Relaxed structures from a DFT study of CO on Se's site in free-standing monolayer 2H-WSe2

They can include metastable forms and reference structures, such as a clean host or a free molecule. Learned potentials proposed many of the starting structures, and made any amorphous part.

A slab (COSe71W36), relaxed in rev-vdW-DF2:
109
Lattice="19.8263 0 0 -9.9132 17.1701 0 0 0 19" pbc="T T F"
Se 0.019 1.919 7.575
Se 16.497 1.898 7.634
Se 8.238 16.199 7.633
Se 3.282 1.926 7.749
Se 6.611 1.904 7.717
Se 9.911 1.908 7.711
Se 13.208 1.908 7.689
Se 1.657 4.741 7.749
Se -1.643 4.794 7.664
Se 4.948 4.764 7.723
Se 8.258 4.771 7.718
Se 11.564 4.772 7.708
Se 14.872 4.776 7.695
Se -3.305 7.632 7.711
Se 0.002 7.637 7.71
Se 3.302 7.634 7.717
Se 6.609 7.628 7.718
Se 9.915 7.632 7.715
Se 13.219 7.634 7.713
Se -4.958 10.492 7.718
Se -1.656 10.492 7.715
Se 1.648 10.492 7.714
Se 4.955 10.49 7.71
Se 8.262 10.491 7.708
Se 11.569 10.493 7.713
Se 3.295 13.348 7.701
Se 6.603 13.346 7.688
Se -6.608 13.354 7.711
Se -3.307 13.352 7.714
Se -0.006 13.351 7.711
Se 9.92 13.353 7.694
Se -8.235 16.212 7.663
Se -4.95 16.215 7.71
Se -1.655 16.213 7.714
Se 1.642 16.212 7.701
Se 4.937 16.205 7.673
W -0.011 0.027 9.284
W 16.52 -0.001 9.326
W -1.632 2.838 9.285
W 9.913 -0.001 9.39
W 13.217 -0.001 9.369
W 1.578 2.82 9.444
W 4.97 2.857 9.405
W 8.263 2.861 9.397
W 11.571 2.86 9.385
W 14.878 2.855 9.355
W -3.288 5.707 9.375
W -0.012 5.722 9.384
W 3.308 5.737 9.405
W 6.605 5.721 9.401
W 9.915 5.723 9.395
W 13.222 5.721 9.386
W -4.954 8.581 9.396
W -1.653 8.583 9.393
W 1.65 8.587 9.397
W 4.957 8.587 9.396
W 8.262 8.587 9.395
W 11.567 8.586 9.396
W -3.307 11.446 9.398
W -0.003 11.446 9.395
W 3.303 11.447 9.39
W -6.611 11.451 9.396
W 6.61 11.452 9.385
W 9.914 11.452 9.385
W -8.267 14.331 9.374
W -4.959 14.309 9.393
W -1.655 14.306 9.395
W 1.65 14.307 9.386
W 4.955 14.309 9.369
W 8.258 14.318 9.354
W -6.616 17.16 9.384
W -3.304 17.167 9.397
C -0.163 1.81 10.428
Se 16.571 1.901 11.008
Se -1.629 4.692 11.04
Se 4.974 16.226 11.036
Se -8.318 16.276 11.039
Se 8.28 16.261 11.008
Se 3.319 1.889 11.058
Se 6.622 1.899 11.083
Se 9.924 1.907 11.072
Se 13.239 1.904 11.053
Se 1.644 4.792 11.059
Se 4.953 4.767 11.088
Se 8.264 4.769 11.078
Se 11.574 4.765 11.069
Se 14.884 4.75 11.051
Se -3.298 7.607 11.069
Se -0.007 7.624 11.074
Se 3.304 7.647 11.083
Se 6.61 7.634 11.078
Se 9.915 7.632 11.076
Se 13.221 7.624 11.074
Se -4.96 10.491 11.078
Se -1.655 10.489 11.077
Se 1.652 10.497 11.076
Se 4.961 10.502 11.071
Se 8.262 10.503 11.069
Se 11.561 10.499 11.074
Se -6.627 13.372 11.068
Se -3.309 13.355 11.077
Se 0.002 13.356 11.074
Se 3.311 13.362 11.064
Se 6.616 13.375 11.052
Se 9.903 13.376 11.05
Se -4.966 16.214 11.074
Se -1.649 16.214 11.076
Se 1.662 16.218 11.064
O 0.523 2.206 11.425

A slab (COSe71W36, charge -1, net moment 1 μB), relaxed in rev-vdW-DF2:
109
Lattice="19.8263 0 0 -9.9132 17.1701 0 0 0 19" pbc="T T F"
Se 0.004 1.91 7.375
Se 3.307 1.91 7.494
Se 6.609 1.907 7.541
Se 13.216 1.906 7.54
Se 16.516 1.905 7.493
Se -1.655 4.791 7.474
Se 1.656 4.77 7.494
Se 4.952 4.767 7.54
Se 14.87 4.77 7.532
Se -3.305 7.634 7.539
Se 0.003 7.641 7.527
Se 3.304 7.632 7.541
Se -1.651 10.497 7.546
Se 1.654 10.497 7.549
Se -6.607 13.353 7.539
Se -3.301 13.353 7.546
Se 3.303 13.354 7.55
Se 6.607 13.354 7.539
Se 9.914 13.354 7.531
Se -8.244 16.204 7.474
Se -4.947 16.214 7.527
Se -1.648 16.216 7.549
Se 4.951 16.213 7.528
Se 8.255 16.212 7.492
Se 9.913 1.908 7.555
Se 8.259 4.768 7.556
Se 11.564 4.768 7.554
Se 6.606 7.63 7.556
Se 9.912 7.63 7.559
Se 13.217 7.632 7.552
Se -4.956 10.493 7.552
Se 4.956 10.493 7.555
Se 8.259 10.492 7.554
Se 11.566 10.492 7.552
Se 0.002 13.356 7.552
Se 1.651 16.216 7.55
W 0.031 0.062 9.117
W 1.584 2.824 9.137
W -1.582 2.859 9.118
W 3.285 -0.002 9.177
W 6.605 0.001 9.22
W 9.914 -0.001 9.233
W 13.225 0 9.221
W 16.534 0.007 9.182
W 4.936 2.85 9.207
W 8.254 2.858 9.233
W 11.572 2.858 9.231
W 14.888 2.858 9.2
W -3.286 5.707 9.201
W -0.011 5.707 9.177
W 3.284 5.712 9.207
W 6.599 5.718 9.23
W 9.912 5.721 9.237
W 13.225 5.721 9.226
W -4.951 8.582 9.229
W -1.649 8.582 9.217
W 1.651 8.582 9.22
W 4.95 8.581 9.232
W 8.258 8.586 9.237
W 11.567 8.586 9.235
W -3.303 11.448 9.229
W 0 11.446 9.23
W 3.304 11.448 9.233
W -6.609 11.453 9.229
W 6.609 11.455 9.231
W 9.914 11.454 9.226
W -8.266 14.333 9.2
W -4.958 14.313 9.217
W -1.653 14.309 9.23
W 1.654 14.31 9.232
W 4.961 14.315 9.221
W 8.268 14.326 9.2
C -0.068 1.866 10.384
Se 16.609 1.924 10.844
Se 8.318 16.283 10.844
Se 3.222 1.905 10.853
Se 6.582 1.906 10.902
Se 9.914 1.908 10.912
Se 13.248 1.909 10.899
Se -1.615 4.7 10.861
Se 1.609 4.7 10.853
Se 4.927 4.753 10.893
Se 8.252 4.765 10.913
Se 11.575 4.766 10.911
Se 14.895 4.756 10.889
Se -3.29 7.607 10.895
Se -0.001 7.598 10.883
Se 3.289 7.609 10.902
Se 6.601 7.626 10.913
Se 9.913 7.631 10.916
Se 13.225 7.626 10.91
Se -4.956 10.493 10.908
Se -1.651 10.484 10.907
Se 1.651 10.485 10.909
Se 4.957 10.494 10.911
Se 8.263 10.503 10.911
Se 11.565 10.502 10.91
Se -6.623 13.38 10.895
Se -3.312 13.36 10.907
Se 0 13.355 10.911
Se 3.313 13.361 10.909
Se 6.625 13.38 10.899
Se 9.914 13.383 10.889
Se -4.986 16.232 10.884
Se -1.66 16.219 10.909
Se 1.662 16.22 10.91
Se 4.988 16.234 10.889
Se -8.303 16.283 10.861
O 0.012 1.914 11.625

A slab (COSe71W36, charge -2), relaxed in rev-vdW-DF2:
109
Lattice="19.8263 0 0 -9.9132 17.1701 0 0 0 19" pbc="T T F"
Se 0.002 1.908 7.359
Se 3.319 1.902 7.482
Se 6.611 1.903 7.545
Se 13.216 1.904 7.543
Se 16.51 1.904 7.483
Se -1.656 4.784 7.481
Se 1.653 4.783 7.483
Se 4.95 4.766 7.541
Se 14.875 4.766 7.541
Se -3.302 7.635 7.543
Se 0 7.64 7.533
Se 3.301 7.634 7.544
Se -6.604 13.355 7.544
Se 6.604 13.355 7.544
Se 9.914 13.361 7.541
Se -8.251 16.208 7.483
Se -4.949 16.212 7.533
Se 4.949 16.212 7.533
Se 8.249 16.206 7.481
Se 9.913 1.906 7.564
Se 8.26 4.766 7.562
Se 11.566 4.767 7.562
Se 6.606 7.631 7.563
Se 9.913 7.631 7.568
Se 13.22 7.632 7.562
Se -4.955 10.494 7.564
Se -1.651 10.497 7.556
Se 1.652 10.498 7.557
Se 4.955 10.493 7.564
Se 8.259 10.495 7.562
Se 11.567 10.495 7.562
Se -3.3 13.352 7.556
Se 0 13.354 7.562
Se 3.3 13.353 7.556
Se -1.648 16.213 7.556
Se 1.648 16.213 7.556
W -0.002 0.076 9.116
W -1.584 2.826 9.115
W 1.589 2.821 9.116
W 3.289 0.01 9.177
W 6.606 -0.002 9.226
W 13.221 -0.001 9.226
W 16.54 0.009 9.176
W 4.934 2.846 9.204
W 14.892 2.846 9.203
W 8.252 2.856 9.238
W 11.576 2.856 9.238
W -3.28 5.712 9.203
W -0.003 5.704 9.177
W 3.279 5.711 9.204
W 6.599 5.718 9.233
W 9.913 5.72 9.243
W 13.227 5.718 9.233
W -4.947 8.58 9.238
W -1.65 8.583 9.226
W 1.65 8.583 9.226
W 4.946 8.579 9.238
W 8.258 8.587 9.244
W 11.569 8.587 9.243
W -3.3 11.448 9.24
W 0 11.446 9.24
W 3.301 11.449 9.241
W -6.608 11.459 9.238
W 6.609 11.458 9.238
W 9.913 11.458 9.233
W -8.258 14.336 9.204
W -4.957 14.312 9.226
W -1.653 14.309 9.24
W 1.653 14.309 9.24
W 4.957 14.312 9.226
W 8.26 14.336 9.204
W 0 17.166 9.24
C 0.002 1.908 10.386
Se 3.207 1.914 10.854
Se 6.576 1.905 10.906
Se 9.914 1.907 10.916
Se 13.251 1.906 10.906
Se 16.62 1.916 10.851
Se -1.611 4.682 10.853
Se 1.608 4.679 10.851
Se 4.922 4.749 10.89
Se 14.904 4.75 10.889
Se 8.25 4.764 10.917
Se 11.576 4.764 10.917
Se -3.286 7.604 10.906
Se 0 7.59 10.887
Se 3.286 7.603 10.906
Se 6.599 7.624 10.917
Se 9.913 7.631 10.921
Se 13.228 7.624 10.917
Se -4.956 10.493 10.916
Se -1.65 10.483 10.917
Se 1.65 10.483 10.918
Se 4.956 10.493 10.917
Se 8.262 10.505 10.917
Se 11.564 10.505 10.917
Se -6.623 13.384 10.906
Se -3.312 13.361 10.917
Se 0 13.354 10.92
Se 3.312 13.361 10.918
Se 6.624 13.385 10.906
Se 9.914 13.394 10.889
Se -4.992 16.237 10.887
Se -1.662 16.219 10.918
Se 1.662 16.22 10.918
Se 4.993 16.237 10.886
Se -8.317 16.298 10.851
Se 8.316 16.296 10.853
O -0.005 1.909 11.641
